Relaxed point defects in LaBiOSe2 (P4/nmm)

Each is one defect in a periodic cell, named by the atoms that it adds and removes. Nearby atoms may have rearranged, and its site needn't be the most stable one. Unless it was free, the lattice is the bulk crystal's, which may come from another functional.

Sn in place of one Bi atom (Bi15La16O16Se32Sn, charge +1), relaxed in HSE06:
80
Lattice="8.2456 8.2456 0 -8.2456 8.2456 0 0 0 14.6341" pbc="T T T"
O -1.068 5.149 0.003
O 3.058 5.149 0.014
O -3.13 7.213 0.013
O 0.995 7.212 0.009
O 5.123 7.21 -0.001
O -1.067 9.273 0.012
O 3.058 9.274 0.005
O -3.129 11.335 0.014
O 0.996 11.336 0.009
O 5.122 11.338 0
O -1.067 13.4 0.003
O 3.057 13.4 0.013
La 0.993 1.029 1.202
La 0.993 5.148 1.215
La -3.128 5.151 1.215
La 5.118 5.153 1.215
La -3.133 9.274 1.222
La 0.995 9.274 1.221
La 5.121 9.274 1.206
La 0.994 13.401 1.215
Se -1.065 3.076 2.743
Se -1.079 7.206 2.745
Se 3.053 7.209 2.741
Se 7.184 7.231 2.743
Se -1.079 11.341 2.745
Se 3.053 11.339 2.741
Se 3.013 3.06 2.784
Se -5.232 7.245 2.789
Bi -1.084 3.106 5.358
Bi 3.057 3.114 5.403
Bi -5.187 7.2 5.408
Bi -1.078 7.22 5.36
Bi 3.039 7.223 5.356
Bi 7.161 7.21 5.358
Bi -1.077 11.338 5.359
Bi 3.037 11.337 5.354
Se -2.943 5.151 5.8
Se 1.179 5.161 5.787
Se -2.947 9.282 5.787
Se 1.176 9.282 5.785
Se 5.307 9.284 5.78
Se -2.94 13.41 5.796
Se 1.178 13.403 5.793
Se -7.013 9.28 6.191
Se -0.816 2.996 8.756
Se -0.945 7.207 8.837
Se 3.222 7.204 8.836
Se -5.126 7.282 8.809
Se -5.129 11.277 8.808
Se -0.946 11.347 8.837
Se 3.217 11.354 8.835
Se -0.818 15.567 8.752
Sn 0.878 1.032 9.25
Bi 5.017 5.076 9.286
Bi -3.229 5.235 9.285
Bi 0.978 5.16 9.265
Bi -3.123 9.276 9.26
Bi 0.961 9.275 9.268
Bi 5.1 9.277 9.268
Bi 0.978 13.4 9.262
Se -7.194 9.279 11.759
Se 0.981 5.141 11.875
Se 5.097 5.14 11.88
Se -3.15 5.159 11.878
Se -3.135 9.276 11.866
Se 0.984 9.274 11.877
Se 5.13 9.274 11.874
Se 0.982 13.402 11.872
La -1.066 3.095 13.437
La 3.061 3.092 13.446
La -5.185 7.211 13.444
La 3.052 7.213 13.449
La 7.18 7.208 13.437
La 3.052 11.335 13.449
La -1.066 7.217 13.452
La -1.065 11.332 13.453
O 0.996 3.085 14.623
O -5.192 9.273 14.63
O 7.188 9.274 14.612
O 0.996 15.463 14.622

Sn in place of one Bi atom (Bi15La16O16Se32Sn, atomic moments summing to 0.7 μB), relaxed in HSE06:
80
Lattice="8.2456 8.2456 0 -8.2456 8.2456 0 0 0 14.6341" pbc="T T T"
O 0.997 3.091 0.005
O -1.066 5.153 0.005
O 3.058 5.153 0.007
O -3.126 7.213 0.007
O 0.996 7.213 0.004
O 5.12 7.213 0.003
O -5.187 9.275 0.008
O -1.065 9.274 0.007
O 3.058 9.275 0.004
O 7.182 9.275 0.002
O -3.125 11.336 0.008
O 0.997 11.336 0.004
O 5.119 11.337 0.002
O -1.066 13.398 0.005
O 3.058 13.397 0.007
O 0.997 15.46 0.005
La 0.996 1.03 1.205
La -3.127 5.152 1.204
La 0.995 5.153 1.205
La 5.119 5.153 1.204
La -3.127 9.275 1.207
La 0.996 9.275 1.204
La 5.119 9.276 1.202
La 0.996 13.398 1.205
Se -1.067 3.088 2.755
Se 3.044 3.082 2.762
Se -5.199 7.217 2.764
Se -1.071 7.209 2.756
Se 3.055 7.211 2.752
Se 7.177 7.216 2.756
Se -1.071 11.337 2.754
Se 3.055 11.335 2.753
Bi -1.079 3.09 5.371
Bi 3.034 3.087 5.379
Bi -5.211 7.223 5.38
Bi -1.084 7.215 5.371
Bi 3.04 7.216 5.368
Bi 7.167 7.221 5.372
Bi -1.084 11.34 5.37
Bi 3.038 11.339 5.369
Se -2.948 5.152 5.783
Se 1.173 5.157 5.78
Se -2.951 9.277 5.778
Se 1.171 9.276 5.778
Se 5.294 9.279 5.776
Se -2.948 13.404 5.784
Se 1.171 13.399 5.78
Se -7.063 9.278 5.854
Se -0.851 3.03 8.809
Se -0.924 7.216 8.845
Se 3.218 7.217 8.844
Se -5.089 7.253 8.849
Se -5.088 11.309 8.849
Se -0.925 11.344 8.844
Se 3.218 11.342 8.844
Se -0.85 15.532 8.815
Bi 0.966 5.14 9.259
Bi 5.064 5.129 9.257
Bi -3.183 5.186 9.256
Bi -3.169 9.28 9.265
Bi 0.962 9.28 9.263
Bi 5.102 9.279 9.259
Bi 0.967 13.42 9.259
Sn 0.912 1.036 9.361
Se 1.012 1.031 11.892
Se 0.979 5.147 11.882
Se -3.146 5.154 11.872
Se 5.101 5.15 11.874
Se -3.136 9.274 11.884
Se 0.982 9.271 11.881
Se 5.113 9.272 11.882
Se 0.978 13.398 11.882
La -1.066 3.093 13.441
La 3.058 3.092 13.443
La -5.188 7.214 13.443
La -1.067 7.214 13.441
La 3.055 7.214 13.44
La 7.18 7.213 13.441
La -1.066 11.336 13.441
La 3.055 11.337 13.44

Sn in place of one Bi atom (Bi15La16O16Se32Sn, charge -1), relaxed in HSE06:
80
Lattice="8.2456 8.2456 0 -8.2456 8.2456 0 0 0 14.6341" pbc="T T T"
O 1.031 3.097 0.015
O -5.15 9.277 0.016
O 7.211 9.277 0.016
O 1.031 15.457 0.014
La 1.031 1.031 1.201
La -3.092 5.154 1.187
La 1.031 5.154 1.196
La 5.154 5.154 1.187
La -3.092 9.277 1.196
La 1.031 9.276 1.189
La 5.153 9.276 1.197
La 1.031 13.399 1.196
Se -1.037 3.099 2.768
Se 3.1 3.101 2.767
Se -5.146 7.206 2.766
Se -1.029 7.215 2.763
Se 3.091 7.215 2.763
Se 7.207 7.206 2.767
Se -1.03 11.337 2.763
Se 3.09 11.337 2.763
Bi -1.033 3.084 5.387
Bi 3.079 3.083 5.386
Bi -5.168 7.22 5.386
Bi -1.041 7.212 5.384
Bi 3.088 7.212 5.383
Bi 7.214 7.219 5.387
Bi -1.041 11.336 5.383
Bi 3.087 11.336 5.383
Se -7.2 9.273 5.702
Se -3.076 5.149 5.773
Se 1.047 5.151 5.776
Se -3.077 9.272 5.778
Se 1.046 9.273 5.773
Se 5.169 9.272 5.778
Se -3.077 13.395 5.774
Se 1.046 13.393 5.777
Se -1.038 7.218 8.845
Se 3.072 7.217 8.845
Se -1.041 11.332 8.844
Se 3.074 11.335 8.845
Se -1.057 3.099 8.861
Se 3.094 3.099 8.863
Se -5.154 7.207 8.859
Se 7.191 7.207 8.861
Bi -3.089 5.158 9.234
Bi 5.157 5.156 9.234
Bi 1.033 9.279 9.247
Sn 1.03 1.033 9.296
Bi 1.037 5.121 9.256
Bi -3.135 9.283 9.256
Bi 5.207 9.283 9.256
Bi 1.036 13.447 9.256
Se 1.032 1.033 11.907
Se -3.093 5.154 11.875
Se 1.032 5.16 11.88
Se 5.153 5.154 11.875
Se -3.09 9.279 11.882
Se 1.031 9.277 11.875
Se 5.152 9.279 11.881
Se 1.031 13.396 11.88
La -1.02 3.082 13.419
La 3.082 3.082 13.419
La -5.164 7.226 13.418
La -1.034 7.212 13.42
La 3.096 7.212 13.42
La 7.226 7.226 13.418
La -1.035 11.341 13.42
La 3.096 11.342 13.421
O -3.091 3.09 14.632
O -1.029 5.154 14.632
O 3.09 5.154 14.632
O -3.091 7.217 14.631
O 1.031 7.216 14.63
O 5.154 7.217 14.631
O -1.031 9.276 14.631
O 3.092 9.276 14.631
O -3.092 11.336 14.631
O 1.031 11.338 14.63
O -1.029 13.4 14.631
O 3.09 13.399 14.632

Mn in place of one Bi atom (Bi15La16MnO16Se32, charge +4, atomic moments summing to 3.8 μB), loosely relaxed in r2SCAN+rVV10:
80
Lattice="8.2456 8.2456 0 -8.2456 8.2456 0 0 0 14.6341" pbc="T T T"
O -3.093 3.098 0.012
O -5.146 5.156 0.009
O -1.039 5.153 0.013
O -3.098 7.206 0.017
O -1.032 9.272 0.007
O -3.095 11.341 0.006
O 1.036 11.338 0.006
O -1.036 13.397 0.007
La 1.023 1.033 1.161
La -3.094 5.149 1.242
La 1.039 5.149 1.202
La 5.151 5.151 1.227
La -3.091 9.281 1.21
La 1.035 9.272 1.216
La 5.154 9.265 1.202
La 1.025 13.393 1.207
Se -1.02 3.059 2.741
Se 3.086 7.215 2.733
Se -1.04 11.338 2.743
Se 3.055 3.062 2.759
Se -5.187 7.24 2.789
Se -1.047 7.212 2.762
Se 7.232 7.241 2.759
Se 3.083 11.341 2.768
Bi -1.09 3.121 5.372
Bi 3.08 3.145 5.394
Bi -5.143 7.177 5.381
Bi -1.05 7.24 5.398
Bi 3.037 7.238 5.362
Bi 7.138 7.194 5.404
Bi -1.052 11.331 5.372
Bi 3.039 11.336 5.407
Se 1.08 5.171 5.798
Se -3.052 9.305 5.845
Se 1.078 9.298 5.846
Se 5.208 9.296 5.821
Se -3.064 13.394 5.806
Se -3.051 5.188 5.873
Se 1.097 13.446 5.865
Se -7.176 9.3 6.198
Mn 1.058 1.377 8.671
Se -0.874 2.962 8.747
Se 2.936 3.039 8.712
Se 7.094 7.142 8.757
Se -1.109 7.19 8.833
Se 3.069 7.25 8.781
Se -1.093 11.356 8.791
Se 3.069 11.367 8.849
Bi 1.121 5.182 9.224
Bi 5.151 5.173 9.203
Bi 5.188 9.225 9.233
Bi -2.862 4.982 9.27
Bi -2.998 9.325 9.278
Bi 1.1 9.319 9.263
Bi 0.985 13.38 9.271
Se -5.731 7.75 9.458
Se -6.959 8.982 11.057
Se -3.083 13.4 11.843
Se 1.027 5.071 11.852
Se -3.08 5.164 11.851
Se -3.076 9.285 11.894
Se 1.048 9.274 11.888
Se 5.24 9.28 11.861
Se 1.023 13.393 11.89
La -5.121 7.187 13.447
La -1.021 7.219 13.433
La 3.094 7.211 13.417
La -1.026 11.329 13.432
La 3.088 11.325 13.428
La -5.116 11.361 13.414
La -1.059 15.419 13.42
La -1.072 3.133 13.452
O -1.016 1.029 14.554
O 1.03 3.076 14.556
O 3.098 5.145 14.627
O -7.208 7.223 14.577
O 1.033 7.205 14.629
O 5.157 7.203 14.632
O -5.163 9.27 14.576
O 3.099 9.271 14.628

Mn in place of one Bi atom (Bi15La16MnO16Se32, charge +2, atomic moments summing to 2.5 μB), loosely relaxed in r2SCAN+rVV10:
80
Lattice="8.2456 8.2456 0 -8.2456 8.2456 0 0 0 14.6341" pbc="T T T"
O -1.039 9.274 0.001
La 1.021 1.027 1.171
La -3.102 5.15 1.206
La 1.022 5.138 1.192
La 5.145 5.149 1.206
La -3.111 9.274 1.202
La 1.022 9.273 1.215
La 5.155 9.272 1.193
La 1.023 13.408 1.192
Se -1.061 7.204 2.741
Se 3.074 7.203 2.735
Se -1.055 11.344 2.742
Se 3.075 11.344 2.736
Se -1.032 3.068 2.763
Se 3.034 3.054 2.809
Se -5.207 7.245 2.807
Se 7.217 7.234 2.761
Bi -1.108 3.102 5.405
Bi -1.1 7.233 5.376
Bi 3.025 7.228 5.371
Bi 7.14 7.218 5.404
Bi -1.097 11.334 5.378
Bi 3.024 11.334 5.373
Bi 3.017 3.098 5.458
Bi -5.225 7.221 5.456
Se -3.034 5.179 5.848
Se 1.099 5.166 5.843
Se 1.106 9.284 5.821
Se 5.228 9.288 5.842
Se -3.03 13.397 5.845
Se 1.105 13.413 5.842
Se -3.021 9.292 5.853
Se -7.175 9.287 6.265
Se -1.061 7.186 8.831
Se 3.091 7.214 8.827
Se 3.093 11.34 8.826
Se -1.059 11.371 8.835
Se -0.947 3.013 8.851
Se -5.345 7.419 8.892
Se -5.352 11.135 8.89
Se -0.95 15.539 8.852
Mn -7.108 9.277 9.081
Bi -2.969 5.089 9.228
Bi 1.099 5.124 9.243
Bi 1.097 9.276 9.238
Bi 1.098 13.428 9.244
Bi -2.968 13.463 9.227
Bi -3.046 9.275 9.262
Bi 5.209 9.275 9.255
Se -7.178 9.274 11.499
Se -3.085 5.148 11.849
Se -3.084 13.401 11.848
Se 1.035 5.139 11.878
Se -3.072 9.275 11.891
Se 1.043 9.275 11.872
Se 5.144 9.276 11.884
Se 1.038 13.41 11.88
La -1.046 3.094 13.392
La -5.147 7.213 13.392
La -1.035 7.215 13.422
La 3.084 7.213 13.421
La 7.199 7.205 13.391
La -5.148 11.334 13.391
La -1.035 11.332 13.422
La 3.084 11.332 13.422
O -1.027 1.028 14.573
O 1.026 3.077 14.576
O -1.04 5.143 14.62
O 3.088 5.139 14.622
O -5.157 5.162 14.622
O -7.22 7.224 14.576
O -3.105 7.211 14.63
O 1.024 7.208 14.631
O 5.152 7.208 14.622
O -5.167 9.274 14.589
O 3.088 9.273 14.632
O -3.105 11.337 14.629
O 1.023 11.339 14.631
O 5.152 11.337 14.622
O -1.04 13.404 14.62

Mn in place of one Bi atom (Bi15La16MnO16Se32, atomic moments summing to 3.9 μB), relaxed in r2SCAN+rVV10:
80
Lattice="8.2456 8.2456 0 -8.2456 8.2456 0 0 0 14.6341" pbc="T T T"
O -1.031 9.276 -0.001
La 1.034 5.138 1.189
La -3.093 5.154 1.194
La -7.212 9.276 1.166
La -3.106 9.276 1.189
La 1.032 9.276 1.203
La 5.172 9.276 1.184
La -3.09 13.396 1.195
La 1.035 13.415 1.188
Se -1.045 7.211 2.749
Se 3.09 7.209 2.741
Se -1.044 11.342 2.745
Se 3.091 11.343 2.742
Se -1.009 3.061 2.793
Se 3.053 3.062 2.802
Se -5.193 7.244 2.805
Se 7.235 7.246 2.785
Bi -1.073 3.095 5.439
Bi 3.047 3.095 5.45
Bi -1.074 7.217 5.38
Bi 3.044 7.218 5.373
Bi 7.17 7.211 5.432
Bi -1.073 11.336 5.377
Bi 3.045 11.338 5.375
Bi -5.199 7.212 5.454
Se -3.095 5.164 5.846
Se 1.035 5.157 5.834
Se -3.093 9.278 5.843
Se 1.036 9.278 5.814
Se 5.16 9.277 5.831
Se -3.095 13.394 5.83
Se 1.031 13.399 5.837
Se 1.012 1.033 6.332
Se -1.086 7.216 8.823
Se 3.069 7.221 8.828
Se 7.213 7.225 8.848
Se -1.091 11.333 8.821
Se 3.074 11.334 8.829
Se 2.955 2.997 8.859
Se -1.008 3.052 8.854
Se -5.312 7.325 8.862
Mn -7.042 9.306 9.105
Bi -3.001 5.104 9.224
Bi -3.009 13.435 9.219
Bi 1.083 5.115 9.257
Bi -3.077 9.273 9.262
Bi 1.076 9.279 9.253
Bi 5.234 9.271 9.253
Bi 1.083 13.443 9.259
Se -7.169 9.27 11.532
Se -3.079 5.152 11.858
Se 1.045 5.173 11.891
Se -3.058 9.279 11.897
Se 1.046 9.277 11.886
Se 5.16 9.274 11.884
Se -3.078 13.402 11.86
Se 1.041 13.387 11.893
La -1.025 3.1 13.372
La -5.148 7.219 13.367
La -1.027 7.216 13.413
La 3.097 7.214 13.413
La -5.149 11.335 13.367
La -1.026 11.337 13.412
La 3.097 11.338 13.411
La -1.028 15.452 13.373
O -1.012 1.031 14.567
O -3.077 3.093 14.62
O 1.034 3.08 14.578
O -1.03 5.144 14.625
O 3.097 5.142 14.624
O -5.149 5.164 14.621
O -7.212 7.228 14.575
O -3.099 7.212 14.623
O 1.034 7.211 14.633
O 5.168 7.212 14.622
O -5.161 9.276 14.582
O 3.1 9.276 14.631
O -3.099 11.339 14.623
O 1.035 11.341 14.632
O -1.029 13.408 14.624

Mn in place of one Bi atom (Bi15La16MnO16Se32, charge -2, atomic moments summing to 4 μB), relaxed in r2SCAN+rVV10:
80
Lattice="8.2456 8.2456 0 -8.2456 8.2456 0 0 0 14.6341" pbc="T T T"
La 1.019 1.031 1.191
La 1.021 5.146 1.2
La -3.104 5.153 1.188
La 5.142 5.153 1.188
La -3.113 9.276 1.202
La 1.02 9.276 1.201
La 5.15 9.276 1.195
La 1.021 13.406 1.199
Se -1.048 7.213 2.747
Se 3.083 7.213 2.745
Se -1.049 11.34 2.747
Se 3.083 11.34 2.744
Se -1.034 3.076 2.786
Se 3.051 3.071 2.799
Se -5.193 7.238 2.798
Se 7.217 7.231 2.785
Bi -1.067 7.211 5.401
Bi 3.055 7.21 5.398
Bi -1.066 11.345 5.401
Bi 3.053 11.345 5.397
Bi -1.063 3.085 5.451
Bi 3.042 3.077 5.466
Bi -5.202 7.231 5.466
Bi 7.182 7.223 5.45
Se 1.082 5.146 5.84
Se -3.039 5.151 5.827
Se -3.022 9.279 5.829
Se 1.085 9.277 5.824
Se 5.189 9.279 5.84
Se -3.04 13.405 5.83
Se 1.083 13.412 5.839
Se -7.157 9.274 6.233
Se -0.956 3.031 8.813
Se -1.002 7.21 8.799
Se 3.124 7.215 8.799
Se -5.168 7.268 8.82
Se -5.171 11.281 8.815
Se -1.005 11.344 8.8
Se 3.126 11.342 8.798
Se -0.96 15.517 8.803
Bi 1.043 5.08 9.233
Bi -3.072 5.153 9.188
Mn -7.182 9.279 9.245
Bi -3.11 9.276 9.232
Bi 1.048 9.277 9.218
Bi 5.213 9.275 9.231
Bi -3.074 13.404 9.188
Bi 1.041 13.475 9.232
Se -7.211 9.278 11.743
Se -3.095 5.15 11.85
Se 1.023 5.171 11.882
Se 5.15 5.153 11.851
Se -3.077 9.278 11.881
Se 1.022 9.274 11.872
Se 5.129 9.274 11.881
Se 1.023 13.38 11.88
La -1.019 3.072 13.373
La 3.062 3.071 13.374
La -5.183 7.236 13.373
La -1.044 7.212 13.407
La 3.086 7.211 13.405
La 7.227 7.235 13.373
La -1.044 11.339 13.408
La 3.085 11.34 13.405
O 1.02 3.092 14.621
O -1.04 5.146 14.62
O 3.081 5.145 14.62
O -3.111 7.216 14.618
O 1.02 7.213 14.623
O 5.151 7.215 14.615
O -5.164 9.276 14.623
O -1.043 9.276 14.629
O 3.082 9.276 14.626
O 7.206 9.276 14.621
O -3.111 11.336 14.619
O 1.02 11.339 14.624
O 5.15 11.337 14.615
O -1.04 13.406 14.62
O 3.08 13.407 14.619
O 1.02 15.461 14.621

Mn in place of one Bi atom (Bi15La16MnO16Se32, charge -1, atomic moments summing to 4.6 μB), relaxed in r2SCAN+rVV10:
80
Lattice="8.2456 8.2456 0 -8.2456 8.2456 0 0 0 14.6341" pbc="T T T"
La 1.036 5.147 1.193
La -3.086 5.155 1.183
La -7.209 9.277 1.188
La -3.095 9.275 1.194
La 1.035 9.277 1.193
La 5.167 9.278 1.194
La -3.087 13.399 1.182
La 1.036 13.407 1.195
Se -1.032 7.212 2.747
Se 3.095 7.214 2.747
Se -1.034 11.342 2.745
Se 3.098 11.34 2.746
Se -1.009 3.072 2.789
Se 3.077 3.079 2.785
Se -5.171 7.23 2.789
Se -1.008 15.48 2.785
Bi -1.033 3.082 5.433
Bi 3.059 3.084 5.435
Bi -5.187 7.222 5.437
Bi -1.054 7.213 5.382
Bi 3.078 7.212 5.381
Bi 7.216 7.224 5.431
Bi -1.055 11.339 5.38
Bi 3.078 11.34 5.38
Se 5.123 5.143 5.813
Se -3.123 5.16 5.813
Se 1.006 5.161 5.82
Se -3.119 9.276 5.816
Se 1.008 9.277 5.797
Se 5.132 9.275 5.818
Se 1.006 13.389 5.819
Se 0.976 1.03 6.148
Se 2.968 3.018 8.81
Se -1.035 3.074 8.836
Se -1.096 7.221 8.815
Se 3.055 7.224 8.821
Se 7.209 7.23 8.84
Se -5.274 7.284 8.807
Se -1.095 11.33 8.808
Se 3.057 11.328 8.819
Bi -3.028 5.128 9.211
Bi 1.089 5.088 9.247
Bi -3.105 9.277 9.243
Bi 1.072 9.276 9.24
Bi -3.028 13.423 9.211
Bi 1.089 13.464 9.248
Mn -7.027 9.267 9.323
Bi 5.254 9.276 9.254
Se 1.012 1.029 11.79
Se -3.079 5.154 11.859
Se 1.047 5.17 11.886
Se -3.065 9.279 11.883
Se 1.04 9.278 11.879
Se 5.145 9.278 11.888
Se -3.078 13.403 11.859
Se 1.046 13.385 11.889
La -1.003 3.073 13.377
La -5.169 7.237 13.374
La -1.029 7.212 13.405
La 3.103 7.213 13.406
La -5.169 11.316 13.375
La -1.029 11.342 13.405
La 3.103 11.343 13.406
La -1.003 15.482 13.378
O -1.026 1.032 14.629
O -3.08 3.092 14.622
O 1.036 3.095 14.626
O -1.023 5.15 14.621
O 3.097 5.147 14.618
O -5.148 5.162 14.62
O -7.209 7.214 14.627
O -3.093 7.217 14.618
O 1.037 7.216 14.624
O 5.165 7.217 14.622
O -5.146 9.276 14.625
O -1.026 9.277 14.625
O 3.098 9.278 14.626
O -3.093 11.336 14.618
O 1.037 11.339 14.625
O -1.023 13.404 14.621

Mn in place of one Bi atom (Bi15La16MnO16Se32, charge +1, atomic moments summing to 3.2 μB), loosely relaxed in r2SCAN+rVV10:
80
Lattice="8.2456 8.2456 0 -8.2456 8.2456 0 0 0 14.6341" pbc="T T T"
O 3.049 5.144 0.005
O -3.144 7.214 0.012
O 0.984 7.21 0.003
O 5.113 7.214 0.003
O -1.08 9.278 0.009
O 3.045 9.277 0.006
O -3.143 11.34 0.009
O 0.984 11.345 0.002
O 5.112 11.34 0.004
O 3.049 13.41 0.006
La 0.986 1.032 1.172
La 0.984 5.141 1.203
La -3.137 5.153 1.221
La 5.109 5.156 1.219
La -3.147 9.278 1.214
La 0.984 9.277 1.221
La 5.112 9.276 1.208
La 0.984 13.413 1.203
Se -1.08 7.204 2.744
Se 3.046 7.207 2.743
Se -1.079 11.348 2.745
Se 3.048 11.341 2.743
Se -1.052 3.07 2.777
Se 3.017 3.059 2.786
Se -5.233 7.246 2.79
Se 7.195 7.238 2.775
Bi -1.047 3.083 5.413
Bi 3.082 3.092 5.434
Bi -5.166 7.221 5.437
Bi -1.047 7.225 5.375
Bi 3.063 7.226 5.372
Bi 7.2 7.229 5.411
Bi -1.046 11.33 5.376
Bi 3.064 11.328 5.372
Se -2.95 5.138 5.847
Se 1.159 5.152 5.839
Se -2.954 9.279 5.839
Se 1.159 9.278 5.836
Se -2.948 13.42 5.842
Se 1.16 13.405 5.834
Se 5.285 9.278 5.858
Se -7.029 9.28 6.311
Se -5.081 7.206 8.831
Se -0.944 7.212 8.826
Se 3.183 7.203 8.831
Se -5.082 11.343 8.834
Se -0.943 11.34 8.828
Se 3.183 11.355 8.822
Se -0.774 2.902 8.878
Se -0.783 15.644 8.88
Mn 0.867 1.022 9.049
Bi 0.995 5.121 9.249
Bi 5.093 5.117 9.249
Bi -3.151 5.187 9.249
Bi 0.979 9.276 9.25
Bi 0.994 13.431 9.244
Bi -3.124 9.276 9.26
Bi 5.125 9.279 9.272
Se 0.962 1.03 11.441
Se 0.989 5.13 11.886
Se 5.106 5.149 11.884
Se -3.141 5.152 11.882
Se -3.133 9.27 11.89
Se 0.975 9.271 11.889
Se 5.083 9.27 11.899
Se 0.993 13.418 11.882
La -1.094 3.095 13.396
La 3.067 3.106 13.408
La -5.178 7.201 13.409
La -1.078 7.214 13.433
La 3.046 7.216 13.43
La 7.153 7.214 13.394
La -1.077 11.339 13.431
La 3.047 11.337 13.429
O 0.983 3.08 14.575
O -1.081 5.141 14.632
O -5.208 9.278 14.578
O 7.175 9.277 14.588
O -1.08 13.414 14.63
O 0.984 15.475 14.574

Mn in place of one Bi atom (Bi15La16MnO16Se32, charge +3, atomic moments summing to 3.1 μB), loosely relaxed in r2SCAN+rVV10:
80
Lattice="8.2456 8.2456 0 -8.2456 8.2456 0 0 0 14.6341" pbc="T T T"
O -3.064 3.099 0.012
O -5.12 5.157 0.011
O -1.01 5.151 0.012
O -3.067 7.209 0.017
O 5.186 7.206 0.002
O -1.005 9.272 0.008
O -3.065 11.341 0.008
O 1.062 11.339 0.005
O -1.009 13.398 0.007
La 1.066 5.149 1.209
La -3.063 5.152 1.246
La -7.194 9.279 1.169
La -3.061 9.282 1.221
La 1.063 9.274 1.224
La 5.184 9.269 1.21
La -3.065 13.399 1.234
La 1.053 13.397 1.214
Se -0.98 3.069 2.741
Se 3.123 7.216 2.726
Se -5.15 11.306 2.742
Se -0.995 11.346 2.738
Se -5.146 7.234 2.775
Se -1.006 7.216 2.754
Se 3.126 11.343 2.758
Se -0.974 15.489 2.757
Bi 3.104 7.232 5.346
Bi -1.044 3.139 5.362
Bi -5.093 7.192 5.358
Bi -0.983 7.223 5.378
Bi -0.981 11.335 5.362
Bi 3.101 11.324 5.387
Bi -5.1 11.371 5.371
Bi -1.057 15.415 5.386
Se 0.961 5.166 5.805
Se 5.084 5.169 5.819
Se -3.18 9.286 5.847
Se 5.095 9.285 5.817
Se -3.172 5.169 5.886
Se 0.966 9.283 5.856
Se 0.965 13.432 5.864
Se 0.945 1.056 6.195
Mn 0.983 1.382 8.668
Se 2.869 3.049 8.692
Se 7.042 7.148 8.747
Se -0.95 2.966 8.752
Se -1.172 7.2 8.837
Se 3.001 7.249 8.789
Se -1.138 11.369 8.793
Se 3.003 11.366 8.85
Bi 1.081 5.178 9.22
Bi 5.113 5.166 9.216
Bi 5.156 9.222 9.241
Bi -2.916 4.999 9.28
Bi -3.041 9.334 9.286
Bi 1.07 9.32 9.274
Bi 0.952 13.377 9.268
Se -5.776 7.76 9.433
Se -6.983 8.98 11.06
Se 1.041 5.061 11.847
Se -3.07 5.162 11.865
Se -3.068 9.28 11.9
Se 1.064 9.275 11.894
Se 5.258 9.284 11.864
Se -3.07 13.399 11.85
Se 1.042 13.394 11.884
La -0.993 7.221 13.439
La 3.122 7.213 13.427
La -1.001 11.33 13.437
La 3.114 11.325 13.436
La -5.088 11.362 13.424
La -1.035 15.419 13.424
La -1.044 3.131 13.457
La -5.095 7.189 13.456
O -0.989 1.029 14.556
O 1.058 3.074 14.556
O 3.125 5.145 14.63
O -7.184 7.225 14.575
O 1.061 7.205 14.628
O -5.135 9.27 14.581
O 3.127 9.273 14.632

Mn in place of one Bi atom (Bi15La16MnO16Se32, charge +3, atomic moments summing to 3.2 μB), relaxed in HSE06:
80
Lattice="8.2456 8.2456 0 -8.2456 8.2456 0 0 0 14.6341" pbc="T T T"
O -3.062 3.096 0.028
O -1.009 5.148 0.029
O 3.129 5.143 0.014
O -5.117 5.151 0.022
O -3.065 7.202 0.03
O 1.064 7.202 0.01
O 5.188 7.201 0.015
O -1.003 9.269 0.017
O 3.13 9.27 0.011
O -3.061 11.339 0.02
O 1.063 11.336 0.014
O -1.01 13.393 0.015
La 1.069 5.146 1.22
La -7.189 9.275 1.17
La -3.056 9.277 1.226
La 1.065 9.27 1.231
La 5.187 9.266 1.221
La -3.059 13.394 1.246
La 1.055 13.39 1.219
La -3.059 5.147 1.261
Se -0.961 3.062 2.75
Se 3.136 7.214 2.736
Se -0.984 11.341 2.741
Se -5.137 7.23 2.758
Se -0.993 7.211 2.757
Se -5.138 11.302 2.754
Se 3.137 11.337 2.761
Se -0.964 15.482 2.765
Bi -5.074 7.198 5.335
Bi 3.139 7.242 5.34
Bi -0.953 11.333 5.344
Bi -1.023 3.16 5.352
Bi -0.959 7.224 5.364
Bi 3.133 11.319 5.371
Bi -5.068 11.371 5.367
Bi -1.025 15.404 5.38
Se -3.219 5.17 5.827
Se 0.915 5.172 5.775
Se 5.067 5.195 5.78
Se -3.222 9.295 5.797
Se 0.924 9.285 5.803
Se 5.054 9.287 5.779
Se 0.918 13.423 5.806
Se 0.904 1.1 6.097
Mn 0.935 1.37 8.6
Se 2.904 3.124 8.728
Se 7.037 7.174 8.744
Se -1.009 3.001 8.772
Se -1.218 7.199 8.844
Se 2.974 7.257 8.801
Se -1.17 11.397 8.792
Se 2.969 11.343 8.865
Bi 1.095 5.181 9.249
Bi 5.136 5.163 9.226
Bi -2.927 5.032 9.297
Bi 5.167 9.225 9.259
Bi -3.045 9.336 9.3
Bi 1.078 9.306 9.29
Bi 0.94 13.354 9.279
Se -5.768 7.762 9.377
Se -6.946 8.955 10.985
Se -3.07 13.396 11.837
Se 1.056 5.053 11.853
Se -3.051 5.158 11.863
Se -3.075 9.268 11.892
Se 1.075 9.261 11.89
Se 5.276 9.277 11.861
Se 1.039 13.394 11.872
La -1.044 3.131 13.49
La -5.087 7.178 13.49
La -0.989 7.216 13.468
La 3.123 7.209 13.457
La -0.996 11.323 13.461
La 3.117 11.319 13.463
La -5.081 11.363 13.458
La -1.035 15.414 13.457
O -0.989 1.026 14.576
O 1.063 3.073 14.573
O -7.182 7.219 14.587
O -5.131 9.266 14.594
